Relaxed structures from a DFT study of these cases:
- RuO4 adsorbed on a full inhibitor layer of pyridine (bound by pyridine → pyridine*; 2.5 per nm²) on bare Ru(0001)
- the reaction RuO4 → RuO3* + O* at a full inhibitor layer of pyridine (bound by pyridine → pyridine*; 2.5 per nm²) on bare Ru(0001)
- RuO4 adsorbed on a full inhibitor layer of pyridine (bound by pyridine → pyridine*; 2.5 per nm²), less one molecule per cell, on bare Ru(0001)
- the reaction RuO4 → RuO3* + O* at a full inhibitor layer of pyridine (bound by pyridine → pyridine*; 2.5 per nm²), less one molecule per cell, on bare Ru(0001)

They can include metastable forms and reference structures, such as a clean host or a free molecule. Learned potentials proposed many of the starting structures, and made any amorphous part.

A slab (C15H15N3O4Ru101), relaxed in r2SCAN+rVV10 with the first 50 atoms held:
138
Lattice="13.485 0 0 -6.7425 11.6784 0 0 0 22.5" pbc="T T F"
Ru 0 1.557 6
Ru 2.697 1.557 6
Ru 5.394 1.557 6
Ru 8.091 1.557 6
Ru 10.788 1.557 6
Ru -1.349 3.893 6
Ru 1.348 3.893 6
Ru 4.045 3.893 6
Ru 6.742 3.893 6
Ru 9.439 3.893 6
Ru -2.697 6.229 6
Ru 0 6.229 6
Ru 2.697 6.229 6
Ru 5.394 6.229 6
Ru 8.091 6.229 6
Ru -4.046 8.564 6
Ru -1.349 8.564 6
Ru 1.348 8.564 6
Ru 4.045 8.564 6
Ru 6.742 8.564 6
Ru -5.394 10.9 6
Ru -2.697 10.9 6
Ru 0 10.9 6
Ru 2.697 10.9 6
Ru 5.394 10.9 6
Ru 1.348 0.779 8.126
Ru 4.045 0.779 8.126
Ru 6.742 0.779 8.126
Ru 9.439 0.779 8.126
Ru 12.136 0.779 8.126
Ru 0 3.114 8.126
Ru 2.697 3.114 8.126
Ru 5.394 3.114 8.126
Ru 8.091 3.114 8.126
Ru 10.788 3.114 8.126
Ru -1.349 5.45 8.126
Ru 1.348 5.45 8.126
Ru 4.045 5.45 8.126
Ru 6.742 5.45 8.126
Ru 9.439 5.45 8.126
Ru -2.697 7.786 8.126
Ru 0 7.786 8.126
Ru 2.697 7.786 8.126
Ru 5.394 7.786 8.126
Ru 8.091 7.786 8.126
Ru -4.046 10.121 8.126
Ru -1.349 10.121 8.126
Ru 1.348 10.121 8.126
Ru 4.045 10.121 8.126
Ru 6.742 10.121 8.126
Ru -0.004 1.546 10.239
Ru 2.699 1.552 10.233
Ru 5.402 1.562 10.246
Ru 8.087 1.56 10.244
Ru 10.791 1.561 10.233
Ru -1.354 3.878 10.239
Ru 1.355 3.895 10.244
Ru 6.744 3.884 10.25
Ru -2.716 6.228 10.241
Ru 0.014 6.226 10.219
Ru 5.394 6.225 10.248
Ru -4.047 8.571 10.247
Ru -1.358 8.567 10.247
Ru 4.049 8.56 10.241
Ru 6.749 8.565 10.245
Ru -2.694 10.897 10.249
Ru 4.05 3.894 10.267
Ru 9.45 3.883 10.266
Ru 2.699 6.226 10.258
Ru 8.081 6.229 10.256
Ru 1.354 8.572 10.257
Ru -5.391 10.883 10.257
Ru 0.001 10.899 10.266
Ru 2.694 10.888 10.252
Ru 5.393 10.885 10.27
Ru 6.745 0.748 12.341
Ru 1.36 0.776 12.267
Ru 4.02 0.808 12.271
Ru 9.463 0.791 12.269
Ru 12.151 0.766 12.279
Ru 0.018 3.045 12.332
Ru 2.705 3.095 12.279
Ru 1.318 5.41 12.349
Ru 4.031 5.435 12.297
Ru -1.383 5.461 12.304
Ru 6.732 5.451 12.281
Ru 9.417 5.456 12.274
Ru -2.69 7.776 12.311
Ru -0.008 7.779 12.26
Ru 5.405 7.769 12.324
Ru -1.318 10.093 12.298
Ru 1.333 10.11 12.309
Ru 6.754 10.173 12.288
Ru 5.379 3.129 12.358
Ru 8.12 3.12 12.36
Ru 10.836 3.096 12.367
Ru 2.635 7.76 12.384
Ru 8.097 7.774 12.382
Ru 4.051 10.14 12.371
Ru -4.065 10.187 12.433
O 6.721 0.646 14.299
O 5.307 3.163 14.311
O 8.173 3.154 14.313
C -1.872 3.5 14.442
C 0.632 3.648 14.423
N 0.663 5.04 14.352
C -0.59 5.656 14.386
C 3.869 7.159 14.361
C -4.228 7.474 14.431
N -2.895 7.889 14.395
N 5.041 7.894 14.39
C -2.672 9.247 14.371
C 2.461 9.159 14.43
C 4.906 9.276 14.434
C -0.557 2.874 14.497
C -1.823 4.955 14.455
C 2.571 7.733 14.533
C 8.158 8.364 14.52
C -5.042 9.79 14.497
C 3.662 9.955 14.521
H 3.999 6.092 14.588
H -1.631 9.544 14.561
C -3.689 10.229 14.569
H 1.579 3.196 14.715
H 9.109 6.443 14.744
H -0.585 6.704 14.687
H 1.516 9.63 14.709
H 5.801 9.802 14.742
H -2.672 5.497 14.846
H -5.802 10.483 14.841
H -0.476 1.858 14.873
H 1.77 7.115 14.919
H 7.225 8.004 14.94
H 10.803 3.029 14.998
H 3.611 10.947 14.954
H -3.42 11.204 14.957
Ru 6.736 2.311 15.113
O 6.742 2.293 16.796

A slab (C15H15N3O4Ru101), relaxed in r2SCAN+rVV10 with the first 50 atoms held:
138
Lattice="13.485 0 0 -6.7425 11.6784 0 0 0 22.5" pbc="T T F"
Ru 0 1.557 6
Ru 2.697 1.557 6
Ru 5.394 1.557 6
Ru 8.091 1.557 6
Ru 10.788 1.557 6
Ru -1.349 3.893 6
Ru 1.348 3.893 6
Ru 4.045 3.893 6
Ru 6.742 3.893 6
Ru 9.439 3.893 6
Ru -2.697 6.229 6
Ru 0 6.229 6
Ru 2.697 6.229 6
Ru 5.394 6.229 6
Ru 8.091 6.229 6
Ru -4.046 8.564 6
Ru -1.349 8.564 6
Ru 1.348 8.564 6
Ru 4.045 8.564 6
Ru 6.742 8.564 6
Ru -5.394 10.9 6
Ru -2.697 10.9 6
Ru 0 10.9 6
Ru 2.697 10.9 6
Ru 5.394 10.9 6
Ru 1.348 0.779 8.126
Ru 4.045 0.779 8.126
Ru 6.742 0.779 8.126
Ru 9.439 0.779 8.126
Ru 12.136 0.779 8.126
Ru 0 3.114 8.126
Ru 2.697 3.114 8.126
Ru 5.394 3.114 8.126
Ru 8.091 3.114 8.126
Ru 10.788 3.114 8.126
Ru -1.349 5.45 8.126
Ru 1.348 5.45 8.126
Ru 4.045 5.45 8.126
Ru 6.742 5.45 8.126
Ru 9.439 5.45 8.126
Ru -2.697 7.786 8.126
Ru 0 7.786 8.126
Ru 2.697 7.786 8.126
Ru 5.394 7.786 8.126
Ru 8.091 7.786 8.126
Ru -4.046 10.121 8.126
Ru -1.349 10.121 8.126
Ru 1.348 10.121 8.126
Ru 4.045 10.121 8.126
Ru 6.742 10.121 8.126
Ru 2.703 1.546 10.242
Ru -0.002 1.551 10.242
Ru 5.387 1.578 10.237
Ru 8.105 1.576 10.238
Ru 10.788 1.552 10.245
Ru -1.352 3.883 10.233
Ru 1.356 3.899 10.245
Ru -2.708 6.233 10.232
Ru 0.015 6.227 10.222
Ru 2.694 6.227 10.246
Ru -4.045 8.576 10.25
Ru -1.361 8.555 10.24
Ru 4.049 8.568 10.243
Ru 6.749 8.568 10.243
Ru 0 10.857 10.186
Ru 4.058 3.896 10.277
Ru 6.743 3.912 10.257
Ru 9.44 3.886 10.271
Ru 5.403 6.234 10.253
Ru 8.069 6.234 10.264
Ru 1.358 8.562 10.252
Ru -5.388 10.887 10.26
Ru -2.695 10.91 10.264
Ru 2.699 10.904 10.265
Ru 5.393 10.888 10.276
Ru 6.75 0.672 12.2
Ru 1.343 0.774 12.273
Ru 12.174 0.768 12.285
Ru 0.017 3.056 12.324
Ru 2.704 3.122 12.279
Ru 4 5.447 12.293
Ru -1.383 5.465 12.304
Ru 6.728 5.532 12.349
Ru 9.444 5.464 12.269
Ru -2.693 7.773 12.315
Ru -0.008 7.791 12.262
Ru 5.404 7.772 12.34
Ru -1.314 10.093 12.28
Ru 1.335 10.108 12.305
Ru 6.757 10.175 12.294
Ru 9.392 0.843 12.362
Ru 4.095 0.853 12.366
Ru 5.337 3.094 12.439
Ru 8.167 3.078 12.441
Ru 10.84 3.118 12.35
Ru 1.33 5.406 12.363
Ru 2.642 7.748 12.362
Ru 8.094 7.778 12.392
Ru -4.055 10.192 12.418
Ru 4.054 10.153 12.375
O 6.757 4.025 13.559
O 4.987 1.871 14.077
O 8.492 1.86 14.087
N 0.62 5.002 14.348
C -1.925 3.471 14.435
C 0.585 3.609 14.421
C -0.629 5.624 14.397
C 3.813 7.226 14.383
C -4.244 7.484 14.44
N -2.908 7.889 14.398
N 4.993 7.946 14.404
C -2.672 9.245 14.375
C 2.415 9.242 14.405
C 4.865 9.331 14.44
Ru 6.736 1.144 14.475
C -0.611 2.841 14.483
C -1.865 4.927 14.455
C 2.52 7.813 14.517
C 8.147 8.379 14.53
C -5.045 9.802 14.497
C 3.627 10.019 14.52
H 3.928 6.16 14.612
H -1.635 9.541 14.586
C -3.689 10.231 14.56
H 1.527 3.152 14.718
H -0.62 6.669 14.702
H 1.475 9.722 14.701
H -2.711 5.476 14.841
H 9.086 6.454 14.752
H 5.763 9.851 14.753
H -5.801 10.502 14.836
H -0.535 1.823 14.854
H 1.705 7.209 14.898
H 7.209 8.027 14.946
H 3.578 11.018 14.938
H -3.412 11.208 14.938
H 10.752 2.995 14.99
O -0.008 11.45 15.483
